Relaxed structures: P-3m1 SrMg2Sb2(10-11) on Fm-3m CaF2(110)

2 cells of SrMg2Sb2(10-11) on 4 of CaF2(110), with [1-210] along [1-1-1]; the film is strained by +4.6% and −4.3% in the plane and +0.3% along its normal. The learned potential PET-MAD placed the film on the substrate, for up to three pairs of terminations. DFT then relaxed up to 6 Å on each side of the interface, with the rest of the substrate held and the rest of the film rigid, and the same atoms of each slab alone.

The interface (40 Ca, 80 F, 28 Mg, 28 Sb and 14 Sr atoms), relaxed in r2SCAN+rVV10:
190
Lattice="7.6747 5.4269 0 -7.6747 5.4269 0 0 0 56" pbc="T T F"
F 0.003 1.426 6.575
F -3.834 4 6.583
F 0.003 4 6.583
F 3.841 4 6.583
F -3.835 6.853 6.575
F 0.003 6.853 6.575
F 3.84 6.853 6.575
F 0.003 9.427 6.583
Ca -1.916 2.713 6.763
Ca 1.922 2.713 6.763
Ca -1.916 8.14 6.763
Ca 1.921 8.14 6.763
Ca 0.001 0 8.434
Ca -3.836 5.427 8.434
Ca 0.001 5.427 8.434
Ca 3.839 5.427 8.434
F -5.754 4.078 8.539
F -1.916 4.078 8.539
F 1.921 4.078 8.539
F 5.758 4.078 8.539
F -5.754 6.775 8.537
F -1.917 6.775 8.537
F 1.921 6.775 8.537
F 5.758 6.775 8.537
F 0.001 1.355 10.421
F -3.836 4.071 10.422
F 0.001 4.071 10.422
F 3.839 4.071 10.422
F -3.836 6.782 10.421
F 0.001 6.782 10.421
F 3.839 6.782 10.421
F 0.001 9.498 10.422
Ca -1.918 2.713 10.457
Ca 1.919 2.713 10.457
Ca -1.918 8.14 10.457
Ca 1.919 8.14 10.457
Ca 0 0 12.351
F -1.919 1.357 12.351
F 1.919 1.357 12.351
F -5.756 4.07 12.351
F -1.919 4.07 12.351
F 1.919 4.07 12.351
F 5.756 4.07 12.351
Ca -3.837 5.427 12.351
Ca 0 5.427 12.351
Ca 3.837 5.427 12.351
F -1.919 6.784 12.351
F 1.919 6.784 12.351
F 0 1.357 14.269
Ca -1.919 2.713 14.269
Ca 1.919 2.713 14.269
F -3.837 4.07 14.269
F 0 4.07 14.269
F 3.837 4.07 14.269
F -3.837 6.784 14.269
F 0 6.784 14.269
F 3.837 6.784 14.269
Ca -1.919 8.14 14.269
Ca 1.919 8.14 14.269
F 0 9.497 14.269
Ca 0 0 16.188
F -1.919 1.357 16.188
F 1.919 1.357 16.188
F -5.756 4.07 16.188
F -1.919 4.07 16.188
F 1.919 4.07 16.188
F 5.756 4.07 16.188
Ca -3.837 5.427 16.188
Ca 0 5.427 16.188
Ca 3.837 5.427 16.188
F -1.919 6.784 16.188
F 1.919 6.784 16.188
F 0 1.357 18.107
Ca -1.919 2.713 18.107
Ca 1.919 2.713 18.107
F -3.837 4.07 18.107
F 0 4.07 18.107
F 3.837 4.07 18.107
F -3.837 6.784 18.107
F 0 6.784 18.107
F 3.837 6.784 18.107
Ca -1.919 8.14 18.107
Ca 1.919 8.14 18.107
F 0 9.497 18.107
F 1.904 4.07 19.972
Ca -3.818 5.423 19.985
Ca 0.007 5.428 20.043
Ca 3.842 5.422 20.045
Ca 7.658 5.426 19.994
F -5.749 6.766 20.02
F -1.877 6.787 20.003
F 5.705 6.794 20.013
F 1.916 9.49 19.977
F -1.866 4.07 20.074
F 5.732 4.065 20.059
F 1.932 6.769 20.066
F -3.9 4.062 21.847
F -0.109 1.362 21.851
Ca 1.953 2.701 21.877
F -3.73 6.824 21.856
Ca 1.911 8.111 21.916
F 0.084 9.458 21.869
Ca -1.88 2.764 22.006
F 0.167 4.075 22.049
F 3.67 4.151 21.975
F -0.046 6.747 22.025
Ca -1.908 8.172 21.987
F 3.897 6.847 22.077
F 5.72 4.39 23.457
F -5.787 6.66 23.481
F -1.949 4.256 23.639
Ca -7.644 5.413 23.701
Ca -3.873 5.455 23.666
F 1.962 9.464 23.829
Ca 0.034 5.365 23.948
Ca 3.961 5.632 23.951
F 1.785 6.959 24.013
F -2.013 6.794 24.121
F -1.611 1.445 24.28
F 2.177 4.31 24.43
Mg 1.805 8.466 25.483
Mg -2.242 6.827 26.124
Sb -5.002 6.066 26.6
Sb -0.802 9.103 26.551
Sr -0.929 1.472 26.861
Sr 2.643 3.881 26.878
Sb -0.571 4.679 27.1
Sb 3.485 7.021 27.127
Mg -3.32 4.21 27.935
Mg 0.687 7.052 28.018
Mg -5.247 6.504 29.406
Mg -1.384 9.285 29.363
Sb -0.381 0.913 30.211
Sb 3.468 3.585 30.182
Sr -0.09 4.135 30.484
Sr 3.798 6.806 30.51
Sb -3.546 4.623 30.778
Sb 0.291 7.336 30.778
Mg -2.521 7.118 31.581
Mg 1.317 9.832 31.581
Mg -0.709 1.22 33.041
Mg 3.128 3.934 33.041
Sb 0.318 3.713 33.842
Sb 4.155 6.427 33.842
Sr -3.19 4.213 34.124
Sr 0.648 6.926 34.124
Sb -2.859 7.431 34.409
Sb 0.978 10.145 34.409
Mg 2.004 1.786 35.212
Mg 5.841 4.499 35.212
Mg -0.022 4.028 36.672
Mg 3.815 6.742 36.672
Sb -2.832 3.808 37.473
Sb 1.005 6.521 37.473
Sr -2.502 7.021 37.755
Sr 1.335 9.734 37.755
Sb 1.665 2.099 38.04
Sb 5.503 4.812 38.04
Mg -1.146 1.881 38.843
Mg 2.691 4.594 38.843
Mg -3.172 4.123 40.302
Mg 0.665 6.836 40.302
Sb -2.145 6.616 41.104
Sb 1.692 9.329 41.104
Sr 2.022 1.689 41.386
Sr 5.859 4.402 41.386
Sb -1.485 2.194 41.67
Sb 2.352 4.907 41.67
Mg -0.459 4.689 42.473
Mg 3.378 7.402 42.473
Mg -2.485 6.931 43.933
Mg 1.352 9.644 43.933
Sb -5.295 6.711 44.734
Sb -1.458 9.424 44.734
Sr -1.085 1.783 45.026
Sr 2.753 4.497 45.026
Sb -0.787 5.023 45.303
Sb 3.05 7.737 45.303
Mg -3.612 4.813 46.12
Mg 0.225 7.526 46.12
Mg 2.03 1.709 47.526
Mg 5.868 4.422 47.526
Sb -0.742 1.428 48.421
Sb 3.096 4.142 48.421
Sr -0.381 4.603 48.576
Sr 3.457 7.316 48.576
Sb -3.939 5.093 48.969
Sb -0.101 7.807 48.969
Mg -6.727 4.872 49.337
Mg -2.89 7.585 49.337

The strained slab of P-3m1 SrMg2Sb2(10-11) alone (28 Mg, 28 Sb and 14 Sr atoms), relaxed in r2SCAN+rVV10:
70
Lattice="7.6747 5.4269 0 -7.6747 5.4269 0 0 0 38.4" pbc="T T F"
Mg -2.045 6.434 7.608
Mg 1.792 9.147 7.608
Sb -4.835 6.212 7.963
Sb -0.998 8.926 7.963
Sr -0.719 1.272 8.392
Sr 3.119 3.986 8.392
Sb -0.35 4.449 8.524
Sb 3.487 7.162 8.524
Mg -3.12 4.174 9.428
Mg 0.718 6.887 9.428
Mg -5.17 6.48 10.826
Mg -1.333 9.193 10.826
Sb -0.306 0.837 11.656
Sb 3.531 3.55 11.656
Sr -0.009 4.075 11.929
Sr 3.829 6.788 11.93
Sb -3.479 4.58 12.226
Sb 0.359 7.294 12.226
Mg -2.453 7.076 13.028
Mg 1.384 9.789 13.028
Mg -0.641 1.178 14.488
Mg 3.196 3.891 14.488
Sb 0.386 3.671 15.29
Sb 4.223 6.384 15.29
Sr -3.122 4.17 15.572
Sr 0.715 6.884 15.572
Sb -2.792 7.389 15.856
Sb 1.046 10.102 15.856
Mg 2.072 1.743 16.659
Mg 5.909 4.457 16.659
Mg 0.046 3.986 18.119
Mg 3.883 6.699 18.119
Sb -2.765 3.765 18.92
Sb 1.073 6.479 18.92
Sr -2.435 6.978 19.202
Sr 1.402 9.692 19.202
Sb 1.733 2.056 19.487
Sb 5.57 4.77 19.487
Mg -1.079 1.838 20.29
Mg 2.759 4.551 20.29
Mg -3.105 4.08 21.75
Mg 0.733 6.794 21.75
Sb -2.077 6.573 22.551
Sb 1.76 9.287 22.551
Sr 2.09 1.646 22.833
Sr 5.927 4.36 22.833
Sb -1.417 2.151 23.118
Sb 2.42 4.864 23.118
Mg -0.392 4.646 23.921
Mg 3.446 7.36 23.921
Mg -2.417 6.888 25.38
Mg 1.42 9.602 25.38
Sb -5.228 6.668 26.182
Sb -1.39 9.382 26.182
Sr -1.017 1.741 26.473
Sr 2.821 4.454 26.473
Sb -0.72 4.981 26.751
Sb 3.118 7.694 26.751
Mg -3.544 4.77 27.567
Mg 0.293 7.484 27.567
Mg 2.098 1.666 28.973
Mg 5.935 4.38 28.973
Sb -0.674 1.386 29.869
Sb 3.163 4.099 29.869
Sr -0.313 4.56 30.024
Sr 3.524 7.274 30.024
Sb -3.871 5.051 30.417
Sb -0.034 7.764 30.417
Mg -6.659 4.829 30.785
Mg -2.822 7.542 30.785
